Relaxed crystal structures

SrLa2O4 (Fd-3m), relaxed in HSE06:
{"group": "Fd-3m", "origin": 2, "cell": {"a": 10.297}, "sites": [["Sr", "8a", 0.125, 0.125, 0.125], ["La", "16d", 0.5, 0.5, 0.5], ["O", "32e", 0.2641, 0.2641, 0.2641]]}

MgGa2O4 (Fd-3m), relaxed in HSE06:
{"group": "Fd-3m", "origin": 2, "cell": {"a": 8.337}, "sites": [["Mg", "8a", 0.125, 0.125, 0.125], ["Ga", "16d", 0.5, 0.5, 0.5], ["O", "32e", 0.2614, 0.2614, 0.2614]]}

CaHo2O4 (Fd-3m), relaxed in HSE06:
{"group": "Fd-3m", "origin": 2, "cell": {"a": 9.546}, "sites": [["Ca", "8a", 0.125, 0.125, 0.125], ["Ho", "16d", 0.5, 0.5, 0.5], ["O", "32e", 0.2633, 0.2633, 0.2633]]}

MgAl2O4 (Fd-3m), relaxed in HSE06:
{"group": "Fd-3m", "origin": 2, "cell": {"a": 8.077}, "sites": [["Mg", "8a", 0.125, 0.125, 0.125], ["Al", "16d", 0.5, 0.5, 0.5], ["O", "32e", 0.2636, 0.2636, 0.2636]]}

Ho2MgO4 (Fd-3m), relaxed in HSE06:
{"group": "Fd-3m", "origin": 2, "cell": {"a": 9.24}, "sites": [["Mg", "8a", 0.125, 0.125, 0.125], ["Ho", "16d", 0.5, 0.5, 0.5], ["O", "32e", 0.2561, 0.2561, 0.2561]]}

SrAl2O4 (Fd-3m), relaxed in HSE06:
{"group": "Fd-3m", "origin": 2, "cell": {"a": 8.644}, "sites": [["Sr", "8a", 0.125, 0.125, 0.125], ["Al", "16d", 0.5, 0.5, 0.5], ["O", "32e", 0.2737, 0.2737, 0.2737]]}

CaGa2O4 (Fd-3m), relaxed in HSE06:
{"group": "Fd-3m", "origin": 2, "cell": {"a": 8.685}, "sites": [["Ca", "8a", 0.125, 0.125, 0.125], ["Ga", "16d", 0.5, 0.5, 0.5], ["O", "32e", 0.2686, 0.2686, 0.2686]]}
